Relaxed surfaces of SAu2 (Pn-3m)

Miller indices refer to the conventional cell with roughly a = 5.1 Å. A slab's termination, or an adsorbate's site, needn't be the most stable one. Unless it was free, the lattice is the bulk crystal's, which may come from another functional.

A (110) slab (32 Au and 16 S atoms), relaxed in r2SCAN with the first 20 atoms held:
48
Lattice="7.466 0 0 0 10.5585 0 0 0 29.152" pbc="T T F"
S 0 0 12.709
Au 1.866 1.32 12.709
Au 5.599 1.32 12.709
S 3.733 2.64 12.709
S 0 5.279 12.709
Au 1.866 6.599 12.709
Au 5.599 6.599 12.709
S 3.733 7.919 12.709
Au 0 3.959 14.576
Au 3.733 3.959 14.576
Au 0 9.239 14.576
Au 3.733 9.239 14.576
S 3.733 0 16.442
Au 1.866 1.32 16.442
Au 5.599 1.32 16.442
S 0 2.64 16.442
S 3.733 5.279 16.442
Au 1.866 6.599 16.442
Au 5.599 6.599 16.442
S 0 7.919 16.442
Au 3.733 8.466 8.622
Au 0 10.012 8.622
S 0 2.925 8.727
S 3.733 4.994 8.727
Au 1.794 1.514 8.992
Au 5.672 1.514 8.992
Au 1.939 6.405 8.992
Au 5.527 6.405 8.992
S 3.733 0.231 9.13
S 0 7.688 9.13
Au 3.733 3.892 10.749
Au 0 4.027 10.749
Au 0 8.843 11.163
Au 3.733 9.635 11.163
Au 3.733 3.563 17.989
Au 0 4.356 17.989
Au 0 9.171 18.403
Au 3.733 9.306 18.403
S 3.733 2.409 20.022
S 0 5.51 20.022
Au 1.794 1.125 20.16
Au 5.672 1.125 20.16
Au 1.939 6.794 20.16
Au 5.527 6.794 20.16
S 3.733 8.204 20.425
S 0 10.273 20.425
Au 0 3.186 20.53
Au 3.733 4.732 20.53

A (110) slab (16 Au and 8 S atoms), relaxed in r2SCAN with the first 12 atoms held:
24
Lattice="5.2793 0 0 0 7.466 0 0 0 27.2855" pbc="T T F"
Au 1.32 0 10.843
Au 1.32 3.733 10.843
S 0 0 12.709
Au 3.959 1.866 12.709
S 2.64 3.733 12.709
Au 3.959 5.599 12.709
Au 1.32 0 14.576
Au 1.32 3.733 14.576
S 2.64 0 16.442
Au 3.959 1.866 16.442
S 0 3.733 16.442
Au 3.959 5.599 16.442
Au 0.47 0 8.016
Au 2.17 3.733 8.016
Au 3.959 1.866 8.792
Au 3.959 5.599 8.792
S 2.612 0 8.871
S 0.028 3.733 8.871
Au 1.356 0 18.349
Au 1.284 3.733 18.349
Au 3.959 1.866 19.925
Au 3.959 5.599 19.925
S 5.244 0 20.14
S 2.675 3.733 20.14

A (211) slab (20 Au and 10 S atoms), relaxed in r2SCAN with the first 8 atoms held:
30
Lattice="7.466 0 0 0 9.1439 0 0 0 24.9962" pbc="T T F"
Au 1.866 2.286 11.42
Au 5.599 2.286 11.42
S 3.733 3.048 12.498
Au 0 5.334 12.498
Au 3.733 5.334 12.498
S 3.733 7.62 12.498
Au 1.866 8.382 13.576
Au 5.599 8.382 13.576
S 3.753 4.598 7.93
Au 3.486 2.298 8.12
S 3.249 9.136 8.133
Au 6.058 2.3 8.66
Au 5.456 8.611 8.707
Au 5.62 5.19 9.151
Au 2.012 5.216 9.293
S 0.035 1.467 10.333
S 0.054 5.963 10.278
Au 0.127 8.286 10.291
Au 3.213 8.465 10.382
Au 3.213 2.202 14.614
S 0.035 0.057 14.663
Au 0.127 2.382 14.705
S 0.054 4.705 14.718
Au 2.012 5.452 15.703
Au 5.62 5.478 15.845
Au 5.456 2.057 16.289
Au 6.058 8.367 16.336
S 3.249 1.532 16.863
Au 3.486 8.369 16.876
S 3.753 6.07 17.067

A (221) slab (24 Au and 12 S atoms), relaxed in r2SCAN with the first 14 atoms held:
36
Lattice="7.466 0 0 3.733 11.199 0 0 0 24.7785" pbc="T T F"
Au 3.733 10.577 10.63
Au 7.466 10.577 10.63
S 7.466 6.222 11.069
Au 5.599 7.466 11.509
Au 9.332 7.466 11.509
S 3.733 8.71 11.949
Au 3.733 4.355 12.389
Au 7.466 4.355 12.389
S 3.733 0 12.829
Au 1.866 1.244 13.269
Au 5.599 1.244 13.269
S 7.466 2.489 13.709
Au 3.733 9.332 14.149
Au 7.466 9.332 14.149
S 3.733 7.482 7.087
Au 5.5 8.834 7.675
Au 9.432 8.834 7.675
Au 3.733 10.899 7.815
S 7.466 10.035 8.31
Au 3.733 5.9 8.772
Au 7.466 7.799 9.312
S 7.466 1.396 9.422
Au 1.887 2.651 9.797
Au 5.579 2.651 9.797
S 3.733 3.988 10.113
S 3.733 4.746 14.633
Au 5.665 6.052 14.903
Au 9.267 6.052 14.903
S 7.466 7.401 15.46
Au 7.466 1.644 15.883
Au 3.733 2.822 15.901
Au 3.733 7.444 16.236
S 3.733 9.776 16.445
Au 5.651 11.039 16.794
Au 9.281 11.039 16.794
S 3.733 1.107 17.415

A (100) slab (12 Au and 6 S atoms), relaxed in r2SCAN:
18
Lattice="5.2793 0 0 0 5.2793 0 0 0 30.0578" pbc="T T F"
S 4.947 0.332 8.36
Au 1.28 4 8.82
Au 1.151 1.437 9.785
Au 3.842 4.128 9.785
S 2.752 2.527 11.085
Au 4.148 1.132 12.251
Au 1.49 3.789 12.514
S 0.115 5.164 13.712
Au 1.388 1.251 15.029
Au 4.028 3.891 15.029
S 2.755 2.524 16.345
Au 4.13 1.15 17.543
Au 1.508 3.771 17.807
S 0.113 5.166 18.973
Au 1.203 1.488 20.272
Au 3.791 4.077 20.272
Au 3.919 1.36 21.238
S 2.308 2.972 21.697
